Relaxed structures: Pnma Zr3N4(101) on P42/mnm SnO2(100)

1 cell of Zr3N4(101) on 3 of SnO2(100), with [010] along [001]; the film is strained by −2.1% and −2.3% in the plane and +2.0% along its normal. The learned potential PET-MAD placed the film on the substrate, for up to three pairs of terminations. DFT then relaxed up to 6 Å on each side of the interface, with the rest of the substrate held and the rest of the film rigid, and the same atoms of each slab alone.

The interface (64 N, 48 O, 24 Sn and 48 Zr atoms), relaxed in r2SCAN+rVV10:
184
Lattice="3.2048 0 0 0 14.2559 0 0 0 64" pbc="T T F"
O 3.204 1.725 7.354
O 3.204 6.477 7.354
O 3.204 11.229 7.354
Sn 1.601 2.321 8.388
Sn 1.601 7.073 8.388
Sn 1.601 11.825 8.388
O 0 3.425 9.247
O 0 8.177 9.247
O 0 12.929 9.247
O 1.601 0.973 9.905
O 1.601 5.725 9.905
O 1.601 10.477 9.905
Sn 3.203 0.005 10.79
Sn 3.203 4.757 10.79
Sn 3.203 9.509 10.79
O 1.601 3.822 11.697
O 1.601 8.574 11.697
O 1.601 13.326 11.697
O 0 1.451 12.249
O 0 6.203 12.249
O 0 10.955 12.249
Sn 1.602 2.376 13.162
Sn 1.602 7.128 13.162
Sn 1.602 11.88 13.162
O 0 3.299 14.085
O 0 8.052 14.085
O 0 12.803 14.085
O 1.602 0.923 14.614
O 1.602 5.676 14.614
O 1.602 10.427 14.614
Sn 0 0 15.538
Sn 0 4.752 15.538
Sn 0 9.504 15.538
O 1.602 3.828 16.461
O 1.602 8.58 16.461
O 1.602 13.332 16.461
O 0 1.452 16.99
O 0 6.204 16.99
O 0 10.956 16.99
Sn 1.602 2.376 17.913
Sn 1.602 7.128 17.913
Sn 1.602 11.88 17.913
O 0 3.299 18.837
O 0 8.052 18.837
O 0 12.803 18.837
O 1.602 0.923 19.366
O 1.602 5.676 19.366
O 1.602 10.427 19.366
Sn 0 0 20.29
Sn 0 4.752 20.29
Sn 0 9.504 20.29
O 1.602 3.809 21.203
O 1.602 8.624 21.231
O 1.602 13.331 21.221
O 3.204 6.269 21.667
O 0 1.387 21.785
O 3.204 10.962 21.798
Sn 1.602 7.133 22.606
Sn 1.603 2.331 22.69
Sn 1.602 11.932 22.7
O 0 3.307 23.487
O 3.204 8.048 23.595
O 3.204 12.826 23.692
O 1.601 5.647 23.953
O 1.601 10.531 24.213
O 1.602 0.947 24.271
Sn 3.204 4.766 24.893
Sn 3.203 9.482 25.013
Sn 3.204 14.212 25.232
O 1.6 3.514 25.798
O 1.6 8.825 26.102
O 1.602 13.55 26.319
N 3.201 5.758 26.632
Zr 3.199 3.342 27.452
Zr 1.599 6.827 27.542
N 3.201 11.23 28.088
N 3.199 1.372 28.169
N 3.201 8.259 28.165
Zr 1.599 9.874 28.323
N 1.597 3.809 28.64
Zr 3.199 13.187 28.859
Zr 1.597 1.749 29.646
N 1.598 6.444 29.563
N 1.596 13.945 29.836
Zr 3.201 7.493 30.397
N 1.598 9.357 30.36
N 3.199 2.879 30.743
Zr 1.598 4.615 30.671
N 3.199 12.276 30.984
N 3.2 5.641 31.543
Zr 3.2 10.293 31.498
Zr 1.597 13.209 31.951
N 1.597 1.016 32.506
N 3.199 8.239 32.522
Zr 3.198 2.351 32.758
N 1.598 10.71 33.024
N 1.598 3.909 33.313
Zr 3.2 5.48 33.609
Zr 1.597 8.571 33.821
N 3.2 13.325 33.808
N 1.597 6.618 34.611
Zr 3.199 11.37 34.598
Zr 1.596 0.202 34.811
N 3.199 1.778 35.101
N 3.199 9.233 35.396
Zr 1.598 3.333 35.661
N 3.2 4.664 35.806
N 1.597 11.721 35.9
Zr 3.199 6.705 36.429
N 1.597 0.052 36.904
Zr 1.596 9.704 36.959
N 1.596 7.69 37.37
N 1.598 2.814 37.737
Zr 3.199 1.054 37.816
Zr 1.599 12.487 37.995
N 3.198 10.73 38.074
N 3.199 5.849 38.443
Zr 3.198 3.834 38.855
N 3.201 13.49 38.907
Zr 1.596 6.834 39.381
N 3.2 1.823 39.91
N 1.597 8.874 40.001
Zr 3.198 10.204 40.151
N 1.598 4.307 40.417
N 1.598 11.762 40.706
Zr 3.2 13.333 41.002
Zr 1.597 2.167 41.214
N 3.2 6.921 41.201
N 1.597 0.214 42.004
Zr 3.199 4.967 41.992
Zr 1.596 8.055 42.204
N 3.199 9.631 42.494
N 3.199 2.829 42.789
Zr 1.598 11.186 43.054
N 3.2 12.516 43.199
N 1.597 5.317 43.293
Zr 3.199 0.302 43.822
N 1.597 7.904 44.297
Zr 1.596 3.301 44.352
N 1.596 1.286 44.763
N 1.598 10.666 45.13
Zr 3.199 8.906 45.209
Zr 1.599 6.084 45.388
N 3.198 4.327 45.467
N 3.199 13.701 45.836
Zr 3.198 11.686 46.248
N 3.201 7.087 46.3
Zr 1.596 0.431 46.774
N 3.2 9.675 47.303
N 1.597 2.471 47.394
Zr 3.198 3.8 47.544
N 1.598 12.16 47.81
N 1.598 5.359 48.099
Zr 3.2 6.93 48.395
N 3.2 0.518 48.594
Zr 1.597 10.02 48.607
N 1.597 8.067 49.397
Zr 3.199 12.82 49.385
Zr 1.596 1.652 49.597
N 3.199 3.227 49.887
N 3.199 10.682 50.182
Zr 1.598 4.783 50.447
N 3.2 6.113 50.592
N 1.597 13.17 50.686
Zr 3.199 8.142 51.173
N 1.598 1.476 51.665
Zr 1.597 11.153 51.696
N 1.596 9.129 52.124
Zr 3.2 2.531 52.534
N 1.597 4.219 52.5
Zr 1.598 13.936 52.814
N 3.199 12.114 52.884
N 3.199 7.367 53.262
N 3.2 0.69 53.698
Zr 3.195 5.328 53.795
Zr 1.596 8.338 54.058
N 3.198 3.187 54.667
Zr 3.199 11.606 54.907
N 1.596 10.167 54.95
N 1.595 5.564 55.139
N 1.599 13.105 55.413
Zr 3.196 0.5 55.766
Zr 1.594 3.494 55.846
N 1.595 1.584 56.61

The strained slab of Pnma Zr3N4(101) alone (64 N and 48 Zr atoms), relaxed in r2SCAN+rVV10:
112
Lattice="3.2048 0 0 0 14.2559 0 0 0 43.2" pbc="T T F"
N 3.197 5.553 6.594
Zr 3.197 3.656 7.392
Zr 1.595 6.597 7.454
N 3.198 8.252 7.834
N 3.197 1.568 8.06
N 3.198 11.18 8.242
Zr 1.595 9.76 8.284
N 1.595 3.966 8.552
Zr 3.197 13.008 9.14
Zr 1.595 1.764 9.395
N 1.595 6.44 9.538
N 1.595 13.991 9.907
N 1.595 9.287 10.316
Zr 3.197 7.44 10.387
N 3.197 2.897 10.711
Zr 1.595 4.578 10.694
N 3.197 12.261 11.09
N 3.197 5.642 11.545
Zr 3.197 10.239 11.48
Zr 1.595 13.237 12.029
N 3.197 8.242 12.508
N 1.594 1.006 12.616
Zr 3.195 2.342 12.757
N 1.595 10.701 13.024
N 1.596 3.901 13.312
Zr 3.198 5.471 13.608
Zr 1.594 8.562 13.82
N 3.197 13.316 13.807
N 1.595 6.609 14.611
Zr 3.196 11.361 14.598
Zr 1.594 0.193 14.811
N 3.196 1.769 15.101
N 3.196 9.224 15.395
Zr 1.596 3.324 15.66
N 3.197 4.655 15.805
N 1.594 11.712 15.9
Zr 3.196 6.697 16.428
N 1.595 0.043 16.903
Zr 1.593 9.696 16.958
N 1.594 7.681 17.369
N 1.596 2.805 17.736
Zr 3.197 1.045 17.815
Zr 1.596 12.478 17.994
N 3.196 10.721 18.073
N 3.196 5.84 18.442
Zr 3.195 3.825 18.854
N 3.199 13.481 18.906
Zr 1.594 6.825 19.38
N 3.197 1.814 19.91
N 1.594 8.865 20
Zr 3.195 10.195 20.15
N 1.595 4.298 20.417
N 1.596 11.753 20.705
Zr 3.198 13.324 21.001
Zr 1.594 2.159 21.213
N 3.197 6.912 21.2
N 1.595 0.205 22.004
Zr 3.196 4.958 21.991
Zr 1.594 8.046 22.204
N 3.196 9.622 22.494
N 3.196 2.821 22.788
Zr 1.596 11.177 23.053
N 3.197 12.508 23.198
N 1.594 5.309 23.293
Zr 3.196 0.293 23.821
N 1.595 7.896 24.296
Zr 1.593 3.292 24.351
N 1.594 1.278 24.762
N 1.596 10.657 25.129
Zr 3.197 8.897 25.208
Zr 1.596 6.075 25.387
N 3.196 4.318 25.466
N 3.196 13.693 25.835
Zr 3.195 11.678 26.247
N 3.199 7.078 26.299
Zr 1.594 0.422 26.773
N 3.197 9.667 27.302
N 1.594 2.462 27.394
Zr 3.195 3.791 27.543
N 1.595 12.151 27.81
N 1.596 5.35 28.098
Zr 3.198 6.921 28.394
N 3.197 0.509 28.593
Zr 1.594 10.011 28.606
N 1.595 8.058 29.397
Zr 3.196 12.811 29.384
Zr 1.594 1.643 29.597
N 3.196 3.219 29.887
N 3.196 10.673 30.181
Zr 1.596 4.774 30.446
N 3.197 6.104 30.591
N 1.594 13.161 30.686
Zr 3.196 8.133 31.172
N 1.595 1.467 31.665
Zr 1.594 11.144 31.696
N 1.594 9.12 32.123
Zr 3.197 2.522 32.533
N 1.594 4.21 32.5
Zr 1.595 13.928 32.814
N 3.197 12.105 32.883
N 3.197 7.358 33.262
N 3.198 0.681 33.697
Zr 3.192 5.319 33.794
Zr 1.593 8.329 34.057
N 3.196 3.179 34.666
N 1.594 10.158 34.95
Zr 3.196 11.597 34.906
N 1.592 5.556 35.139
N 1.596 13.096 35.412
Zr 3.194 0.491 35.765
Zr 1.592 3.485 35.845
N 1.593 1.575 36.609
